Relaxed structures: Ia-3d Y3Al5O12(100) on I-42d CuAlTe2(001)

1 cell of Y3Al5O12(100) on 4 of CuAlTe2(001), with [010] along [100]; the film is strained by +0.4% and +0.4% in the plane and −0.2% along its normal. The learned potential PET-MAD placed the film on the substrate, for up to three pairs of terminations. DFT then relaxed up to 6 Å on each side of the interface, with the rest of the substrate held and the rest of the film rigid, and the same atoms of each slab alone.

The interface (98 Al, 28 Cu, 168 O, 56 Te and 42 Y atoms), relaxed in r2SCAN+rVV10:
392
Lattice="12.0345 0 0 0 12.0345 0 0 0 57.6" pbc="T T F"
Te 4.414 4.869 7.093
Te 10.431 4.869 7.093
Te 4.414 10.886 7.093
Te 10.431 10.886 7.093
Cu 3.63 3.642 9.091
Cu 9.648 3.642 9.091
Cu 3.63 9.66 9.091
Cu 9.648 9.66 9.091
Al 5.474 5.573 9.186
Al 11.492 5.573 9.186
Al 5.474 11.591 9.186
Al 11.492 11.591 9.186
Te 1.518 4.511 10.412
Te 7.535 4.511 10.412
Te 1.518 10.528 10.412
Te 7.535 10.528 10.412
Te 4.419 1.603 10.455
Te 10.437 1.603 10.455
Te 4.419 7.62 10.455
Te 10.437 7.62 10.455
Cu 2.993 6.016 11.911
Cu 9.01 6.016 11.911
Cu 2.993 12.033 11.911
Cu 9.01 12.033 11.911
Al 0.026 3.001 11.959
Al 6.043 3.001 11.959
Al 0.026 9.018 11.959
Al 6.043 9.018 11.959
Te 1.504 1.451 13.441
Te 7.522 1.451 13.441
Te 4.513 4.566 13.441
Te 10.53 4.566 13.441
Te 1.504 7.468 13.441
Te 7.522 7.468 13.441
Te 4.513 10.584 13.441
Te 10.53 10.584 13.441
Cu 0 0 14.936
Cu 6.017 0 14.936
Al 3.009 3.009 14.936
Al 9.026 3.009 14.936
Cu 0 6.017 14.936
Cu 6.017 6.017 14.936
Al 3.009 9.026 14.936
Al 9.026 9.026 14.936
Te 4.566 1.504 16.431
Te 10.584 1.504 16.431
Te 1.451 4.513 16.431
Te 7.468 4.513 16.431
Te 4.566 7.522 16.431
Te 10.584 7.522 16.431
Te 1.451 10.53 16.431
Te 7.468 10.53 16.431
Al 3.009 0 17.926
Al 9.026 0 17.926
Cu 0 3.009 17.926
Cu 6.017 3.009 17.926
Al 3.009 6.017 17.926
Al 9.026 6.017 17.926
Cu 0 9.026 17.926
Cu 6.017 9.026 17.926
Te 1.504 1.558 19.421
Te 7.522 1.558 19.421
Te 4.513 4.459 19.421
Te 10.53 4.459 19.421
Te 1.504 7.575 19.421
Te 7.522 7.575 19.421
Te 4.513 10.477 19.421
Te 10.53 10.477 19.421
Al 0 0 20.916
Al 6.017 0 20.916
Cu 3.009 3.009 20.916
Cu 9.026 3.009 20.916
Al 0 6.017 20.916
Al 6.017 6.017 20.916
Cu 3.009 9.026 20.916
Cu 9.026 9.026 20.916
Te 4.459 1.504 22.411
Te 10.477 1.504 22.411
Te 1.558 4.513 22.411
Te 7.575 4.513 22.411
Te 4.459 7.522 22.411
Te 10.477 7.522 22.411
Te 1.558 10.53 22.411
Te 7.575 10.53 22.411
Al 6.039 2.964 23.798
Cu 2.834 6.168 23.807
Cu 9.03 0.01 23.886
Al 6.072 8.976 23.861
Cu 2.955 0.067 23.986
Al 0.065 2.968 23.983
Cu 9.163 5.872 23.994
Al 11.934 9.103 24.023
Te 4.425 4.577 24.98
Te 7.528 1.505 25.309
Te 1.473 7.516 25.433
Te 7.669 7.555 25.38
Te 4.438 10.371 25.354
Te 1.628 1.582 25.618
Te 10.716 4.599 25.649
Te 10.266 10.564 25.585
Cu 6.412 5.574 26.13
Al 8.342 3.741 26.234
Cu 0.239 11.712 26.536
Al 3.497 3.179 27.01
Cu 0.576 5.702 26.977
Al 3.234 8.586 27.195
Al 8.222 9.413 27.197
Te 6.127 11.005 27.538
Te 1.698 10.474 28.095
Te 6.639 4.193 28.158
Te 2.679 5.252 28.275
Cu 5.228 2.238 28.468
O 8.724 9.149 28.79
Al 4.823 9.19 29.195
Y 10.908 9.395 29.297
O 5.15 0.807 29.581
O 10.695 7.112 29.566
O 11.188 11.63 29.628
O 6.168 8.638 30.188
O 7.48 11.165 30.161
O 1.468 1.603 30.261
O 8.379 5.115 30.281
O 2.219 7.647 30.301
O 3.742 9.899 30.392
O 9.515 2.559 30.483
O 0.263 4.14 30.53
Al 7.927 9.391 30.642
Al 0.356 0.313 30.708
Al 9.501 6.415 30.658
Al 6.353 0.332 30.789
Y 9.408 0.369 30.81
Y 0.35 6.316 30.802
Y 3.336 0.543 30.851
Y 6.568 6.258 30.902
Al 1.965 9.374 30.937
Al 1.796 3.295 30.985
Al 7.986 3.38 30.984
Al 3.233 6.461 30.998
O 6.208 4.013 31.135
O 0.148 8.929 31.095
O 9.674 9.906 31.114
O 3.571 2.797 31.151
O 8.295 7.599 31.254
O 7.404 1.583 31.4
O 1.58 11.169 31.373
O 2.318 5.153 31.568
O 4.636 6.937 31.849
O 11.301 0.917 31.979
Y 10.909 3.339 32.037
O 10.529 5.821 31.973
O 5.228 11.753 32.001
Al 4.9 3.373 32.151
Y 4.978 9.446 32.247
Al 10.924 9.404 32.253
O 7.29 9.732 32.502
O 2.581 8.995 32.618
O 1.206 2.956 32.669
O 8.564 3.746 32.654
O 0.665 6.781 33.149
O 9.117 12.005 33.127
O 3.095 0.726 33.182
O 6.743 6.033 33.16
O 5.468 2.153 33.356
O 4.378 4.591 33.364
O 10.307 8.18 33.376
O 11.53 10.599 33.395
Al 10.912 6.363 33.747
Al 7.899 10.881 33.733
Al 4.902 0.377 33.76
Al 10.929 0.376 33.751
Al 1.876 1.836 33.814
Y 7.931 1.855 33.778
Y 1.816 4.847 33.803
Al 7.939 4.886 33.814
Al 4.918 6.341 33.771
Al 1.897 7.864 33.792
Y 7.956 7.899 33.751
Y 1.899 10.89 33.781
O 10.316 2.134 34.119
O 11.507 4.599 34.115
O 5.489 8.158 34.09
O 4.305 10.603 34.127
O 3.121 6.718 34.333
O 0.683 0.691 34.404
O 9.127 6.04 34.391
O 6.696 12.017 34.355
O 2.499 3.002 34.961
O 7.302 3.73 34.962
O 1.282 9.01 34.962
O 8.518 9.757 34.964
Y 4.9 3.367 35.247
Al 10.918 3.365 35.247
Al 4.9 9.383 35.248
Y 10.916 9.383 35.248
O 4.528 0.967 35.532
O 5.273 5.763 35.531
O 11.28 6.984 35.535
O 10.552 11.784 35.533
O 8.28 1.571 36.143
O 1.518 5.161 36.143
O 7.546 7.591 36.141
O 2.254 11.176 36.139
O 0.1 2.751 36.374
O 9.701 3.978 36.374
O 3.683 8.779 36.373
O 6.115 9.987 36.376
Y 0.386 0.359 36.744
Al 3.395 0.354 36.742
Y 6.403 0.36 36.742
Al 9.411 0.353 36.743
Al 1.891 3.365 36.743
Al 7.909 3.365 36.742
Al 0.388 6.378 36.743
Y 3.396 6.372 36.741
Al 6.406 6.377 36.741
Y 9.412 6.372 36.743
Al 1.892 9.384 36.742
Al 7.908 9.384 36.744
O 6.116 2.752 37.111
O 3.683 3.979 37.111
O 9.7 8.781 37.11
O 0.099 9.985 37.109
O 2.263 1.571 37.342
O 7.538 5.16 37.342
O 1.53 7.59 37.345
O 8.27 11.176 37.346
O 5.264 6.982 37.949
O 10.544 0.967 37.953
O 11.289 5.764 37.953
O 4.535 11.784 37.952
Al 4.9 3.367 38.238
Y 10.918 3.367 38.237
Y 4.9 9.382 38.237
Al 10.917 9.383 38.237
O 8.517 3.002 38.524
O 1.284 3.729 38.524
O 7.296 9.011 38.523
O 2.502 9.757 38.521
O 6.694 0.73 39.132
O 3.106 6.002 39.132
O 9.124 6.737 39.132
O 0.675 12.029 39.13
O 4.285 2.149 39.363
O 5.514 4.584 39.363
O 11.522 8.167 39.364
O 10.315 10.599 39.364
Al 4.9 0.358 39.733
Al 10.917 0.357 39.732
Y 1.894 1.862 39.734
Al 7.912 1.861 39.732
Al 1.888 4.872 39.732
Y 7.907 4.869 39.733
Al 4.9 6.375 39.732
Al 10.917 6.374 39.732
Y 1.894 7.88 39.731
Al 7.91 7.878 39.732
Al 1.887 10.889 39.733
Y 7.906 10.887 39.732
O 11.521 2.15 40.1
O 10.314 4.582 40.1
O 4.286 8.166 40.1
O 5.514 10.601 40.101
O 9.124 0.719 40.333
O 0.676 6.013 40.333
O 6.694 6.746 40.333
O 3.105 12.02 40.333
O 7.299 2.993 40.942
O 2.501 3.74 40.944
O 8.516 9.019 40.94
O 1.285 9.747 40.941
Y 4.899 3.366 41.227
Al 10.917 3.366 41.227
Al 4.901 9.383 41.227
Y 10.917 9.384 41.227
O 5.263 0.966 41.514
O 4.535 5.766 41.513
O 10.545 6.984 41.511
O 11.29 11.78 41.511
O 1.529 1.574 42.121
O 8.271 5.159 42.119
O 2.263 7.588 42.122
O 7.536 11.178 42.122
O 9.7 2.762 42.353
O 0.098 3.97 42.355
O 6.117 8.768 42.354
O 3.684 9.995 42.354
Al 0.389 0.36 42.721
Y 3.395 0.355 42.723
Al 6.405 0.361 42.723
Y 9.413 0.354 42.721
Al 1.891 3.367 42.724
Al 7.909 3.367 42.721
Y 0.386 6.377 42.721
Al 3.394 6.37 42.722
Y 6.404 6.377 42.724
Al 9.412 6.371 42.721
Al 1.892 9.382 42.721
Al 7.909 9.382 42.723
O 3.683 2.764 43.09
O 6.116 3.968 43.089
O 0.099 8.769 43.091
O 9.7 9.997 43.09
O 7.547 1.573 43.325
O 2.252 5.159 43.325
O 8.28 7.588 43.322
O 1.52 11.178 43.322
O 11.281 0.965 43.929
O 10.552 5.767 43.932
O 4.527 6.984 43.933
O 5.271 11.781 43.933
Al 4.9 3.366 44.217
Y 10.917 3.365 44.217
Y 4.901 9.384 44.217
Al 10.917 9.384 44.217
O 1.279 2.994 44.502
O 8.519 3.74 44.501
O 2.5 9.019 44.503
O 7.301 9.747 44.504
O 6.707 6.061 45.04
O 9.104 0.02 45.123
O 3.108 0.7 45.056
O 0.646 6.775 45.098
O 4.281 4.601 45.321
O 10.315 8.174 45.33
O 5.518 2.156 45.396
O 11.528 10.594 45.354
Al 7.941 4.93 45.59
Y 7.954 7.864 45.579
Al 10.9 0.393 45.729
Al 1.91 1.842 45.666
Y 1.893 4.876 45.684
Al 4.849 6.376 45.682
Al 10.919 6.386 45.725
Al 1.865 7.885 45.685
Y 1.929 10.902 45.657
Al 7.909 10.895 45.729
Al 4.904 0.349 45.769
Y 7.866 1.89 45.83
O 10.391 2.19 46.081
O 11.544 4.62 46.052
O 5.502 8.172 46.054
O 4.256 10.553 46.134
O 9.168 5.996 46.246
O 0.725 0.697 46.327
O 3.065 6.759 46.279
O 6.693 12.005 46.342
O 2.501 3.002 46.82
O 7.141 4.144 46.927
O 1.259 9.057 46.903
O 8.585 9.682 46.915
Al 10.975 3.425 47.225
Y 10.963 9.414 47.203
Al 4.932 9.336 47.302
O 4.427 0.865 47.493
Y 4.815 3.24 47.455
O 5.102 5.798 47.492
O 10.535 11.858 47.462
O 11.187 7.103 47.569
O 7.484 7.299 47.814
Al 6.734 5.675 47.949
O 8.354 1.631 48.032
O 1.401 5.272 48.017
O 9.714 3.98 48.299
O 3.746 8.601 48.341
O 6.251 9.911 48.307
O 0.163 2.904 48.4
Al 7.696 8.986 48.354
Al 1.953 3.289 48.516
Al 2.107 9.189 48.521
O 2.191 10.989 48.502
Y 3.281 6.305 48.585
Y 0.406 0.424 48.66
Y 6.344 0.291 48.833
Al 9.531 0.596 48.766
Y 9.43 6.188 48.772
Al 0.307 6.438 48.792
Al 3.418 0.307 48.902
O 6.214 2.555 48.908
Al 7.863 3.257 49.048
O 3.43 4.145 49.028
O 2.215 1.58 49.166
O 7.554 5.098 49.33
O 1.483 7.687 49.266
O 11.403 10.16 49.317
O 9.029 8.61 49.48
O 8.623 11.338 49.595
O 10.8 1.118 49.862
O 11.231 5.659 49.919
Al 9.792 10.108 49.864
O 4.668 11.903 49.958
Y 10.69 3.32 50.232
O 8.746 2.941 50.528

The strained slab of Ia-3d Y3Al5O12(100) alone (70 Al, 168 O and 42 Y atoms), relaxed in r2SCAN+rVV10:
280
Lattice="12.0345 0 0 0 12.0345 0 0 0 34.56" pbc="T T F"
O 8.599 9.122 6.521
Y 10.572 9.326 6.777
O 5.172 0.002 6.949
O 10.652 7.076 7.109
Al 5.072 10.307 7.07
O 11.215 11.557 7.124
O 8.314 5.114 7.729
O 2.209 7.649 7.723
O 6.046 9.058 7.744
O 3.51 10.045 7.745
O 1.472 1.562 7.761
O 7.605 11.24 7.872
O 9.508 2.57 8.029
O 0.321 4.138 7.999
Al 7.923 9.445 8.144
Al 0.335 0.283 8.203
Al 9.435 6.401 8.168
Al 6.376 0.322 8.284
Y 9.432 0.366 8.288
Y 0.314 6.322 8.251
Y 3.316 0.508 8.364
Al 7.954 3.415 8.446
Y 6.539 6.206 8.408
Al 1.918 9.354 8.444
Al 1.819 3.26 8.468
O 3.596 2.743 8.622
O 6.159 4.064 8.606
O 0.152 8.905 8.566
Al 3.163 6.663 8.725
O 7.291 1.687 8.811
O 8.207 7.562 8.834
O 9.665 9.914 8.751
O 1.551 11.154 8.878
O 2.402 5.174 8.966
O 4.676 7.027 9.396
O 11.318 0.917 9.489
Y 10.906 3.346 9.522
O 10.513 5.792 9.468
O 5.217 11.772 9.508
Al 4.897 3.38 9.637
Y 4.977 9.391 9.81
Al 10.97 9.392 9.757
O 8.529 3.758 10.139
O 2.59 8.919 10.089
O 7.237 9.717 10.082
O 1.245 2.964 10.157
O 9.106 0.002 10.645
O 0.69 6.757 10.625
O 3.086 0.712 10.686
O 6.729 6.02 10.684
O 5.452 2.166 10.864
O 4.362 4.598 10.861
O 10.353 8.161 10.889
O 11.559 10.595 10.917
Al 10.912 6.35 11.243
Y 7.975 7.902 11.23
Al 7.899 10.887 11.242
Al 4.903 0.381 11.267
Al 10.92 0.381 11.252
Al 1.88 1.836 11.319
Y 7.923 1.87 11.261
Y 1.832 4.837 11.288
Al 7.939 4.887 11.321
Al 4.943 6.336 11.299
Al 1.879 7.851 11.32
Y 1.879 10.894 11.287
O 10.32 2.148 11.614
O 11.527 4.596 11.622
O 5.485 8.148 11.629
O 4.29 10.593 11.632
O 3.122 6.714 11.823
O 0.687 0.696 11.913
O 9.136 6.03 11.898
O 6.69 12.031 11.86
O 2.503 3.002 12.468
O 7.306 3.73 12.47
O 1.286 9.011 12.47
O 8.522 9.757 12.472
Y 4.904 3.367 12.755
Al 10.922 3.366 12.755
Al 4.904 9.383 12.756
Y 10.92 9.383 12.755
O 4.532 0.967 13.039
O 5.277 5.763 13.039
O 11.284 6.984 13.042
O 10.556 11.784 13.041
O 7.55 7.591 13.649
O 2.258 11.177 13.647
O 8.284 1.571 13.651
O 1.522 5.161 13.65
O 0.103 2.751 13.882
O 9.705 3.978 13.882
O 3.687 8.779 13.881
O 6.119 9.987 13.884
Al 3.399 0.354 14.25
Y 6.407 0.36 14.249
Al 7.913 3.365 14.249
Y 3.4 6.372 14.249
Al 6.41 6.377 14.249
Al 1.895 9.384 14.249
Y 0.39 0.359 14.252
Al 9.415 0.353 14.251
Al 1.895 3.365 14.251
Al 0.392 6.379 14.251
Y 9.416 6.372 14.251
Al 7.912 9.384 14.252
O 6.12 2.752 14.619
O 3.687 3.98 14.618
O 9.704 8.781 14.618
O 0.102 9.986 14.617
O 2.267 1.571 14.85
O 7.542 5.16 14.85
O 1.533 7.59 14.853
O 8.274 11.176 14.854
O 10.548 0.967 15.461
O 11.293 5.764 15.461
O 5.268 6.982 15.457
O 4.538 11.784 15.46
Al 4.904 3.367 15.745
Y 10.922 3.367 15.745
Y 4.904 9.382 15.745
Al 10.921 9.383 15.745
O 8.521 3.002 16.032
O 1.288 3.73 16.032
O 7.3 9.011 16.03
O 2.506 9.757 16.029
O 6.698 0.73 16.64
O 3.11 6.003 16.64
O 9.128 6.737 16.64
O 0.679 12.029 16.637
O 4.289 2.15 16.871
O 5.518 4.584 16.871
O 11.526 8.167 16.872
O 10.319 10.6 16.872
Al 4.904 0.358 17.241
Al 10.921 0.357 17.239
Y 1.898 1.863 17.241
Al 7.916 1.861 17.24
Al 1.892 4.872 17.24
Y 7.91 4.87 17.241
Al 4.904 6.375 17.24
Al 10.921 6.374 17.24
Y 1.898 7.88 17.238
Al 7.914 7.878 17.24
Al 1.891 10.889 17.24
Y 7.91 10.887 17.239
O 11.525 2.15 17.608
O 10.318 4.582 17.608
O 4.29 8.166 17.608
O 5.518 10.601 17.609
O 9.128 0.719 17.841
O 0.68 6.013 17.841
O 6.698 6.747 17.84
O 3.108 12.021 17.841
O 7.303 2.993 18.45
O 8.52 9.02 18.448
O 1.289 9.747 18.449
O 2.505 3.74 18.452
Y 4.903 3.366 18.735
Al 10.921 3.366 18.735
Al 4.905 9.383 18.734
Y 10.921 9.384 18.735
O 5.267 0.967 19.022
O 4.539 5.767 19.021
O 10.549 6.984 19.019
O 11.294 11.78 19.018
O 1.533 1.574 19.628
O 8.275 5.159 19.627
O 2.267 7.588 19.63
O 7.54 11.178 19.63
O 9.704 2.762 19.861
O 0.102 3.97 19.863
O 6.121 8.768 19.862
O 3.688 9.996 19.862
Al 0.393 0.36 20.229
Y 3.399 0.355 20.231
Al 6.409 0.361 20.231
Y 9.417 0.354 20.229
Al 1.895 3.367 20.232
Al 7.913 3.367 20.229
Y 0.39 6.377 20.229
Al 3.398 6.371 20.23
Y 6.407 6.377 20.232
Al 9.416 6.372 20.229
Al 1.896 9.382 20.229
Al 7.913 9.382 20.23
O 3.687 2.764 20.598
O 6.12 3.968 20.597
O 0.103 8.769 20.598
O 9.704 9.997 20.598
O 7.551 1.573 20.832
O 2.256 5.159 20.833
O 8.284 7.588 20.829
O 1.524 11.178 20.83
O 11.285 0.965 21.437
O 10.556 5.767 21.44
O 4.531 6.985 21.44
O 5.275 11.782 21.44
Al 4.904 3.366 21.725
Y 10.921 3.365 21.724
Y 4.905 9.384 21.725
Al 10.921 9.384 21.725
O 1.283 2.994 22.01
O 8.523 3.74 22.009
O 2.504 9.02 22.011
O 7.305 9.747 22.011
O 6.711 6.061 22.547
O 9.108 0.02 22.631
O 3.112 0.7 22.564
O 0.65 6.776 22.606
O 4.285 4.602 22.828
O 10.319 8.175 22.838
O 5.522 2.157 22.903
O 11.532 10.594 22.861
Al 7.945 4.93 23.098
Y 7.958 7.864 23.087
Al 10.904 0.393 23.237
Al 1.914 1.842 23.174
Y 1.897 4.876 23.192
Al 4.853 6.377 23.19
Al 10.923 6.386 23.233
Al 1.869 7.885 23.193
Y 1.932 10.902 23.165
Al 7.913 10.895 23.237
Al 4.908 0.349 23.277
Y 7.87 1.89 23.338
O 10.394 2.191 23.589
O 11.548 4.621 23.559
O 5.506 8.172 23.562
O 4.26 10.553 23.642
O 0.729 0.697 23.835
O 9.172 5.996 23.754
O 3.069 6.759 23.787
O 6.697 12.006 23.85
O 2.505 3.002 24.328
O 7.145 4.145 24.435
O 1.263 9.057 24.411
O 8.589 9.683 24.422
Al 10.979 3.425 24.732
Y 10.967 9.414 24.711
Al 4.936 9.336 24.81
O 4.431 0.865 25
Y 4.819 3.24 24.963
O 5.106 5.798 25
O 10.539 11.858 24.97
O 11.191 7.103 25.077
O 7.488 7.299 25.322
O 8.358 1.631 25.54
O 1.405 5.272 25.524
Al 6.738 5.675 25.457
O 9.718 3.98 25.807
O 3.75 8.602 25.848
O 6.255 9.912 25.815
O 0.167 2.904 25.908
Al 7.7 8.986 25.862
Al 1.957 3.29 26.023
Al 2.111 9.189 26.029
O 2.195 10.989 26.01
Y 3.285 6.306 26.093
Y 0.41 0.424 26.168
Y 6.348 0.291 26.341
Al 9.535 0.596 26.274
Y 9.434 6.188 26.28
Al 0.311 6.438 26.3
Al 3.422 0.308 26.409
O 6.218 2.555 26.416
O 3.434 4.145 26.536
Al 7.867 3.257 26.556
O 2.219 1.58 26.674
O 7.558 5.098 26.837
O 1.486 7.687 26.773
O 11.407 10.16 26.825
O 9.033 8.61 26.988
O 8.626 11.338 27.103
O 10.804 1.119 27.37
O 11.235 5.659 27.427
Al 9.796 10.108 27.372
O 4.672 11.903 27.466
Y 10.694 3.32 27.74
O 8.75 2.942 28.036
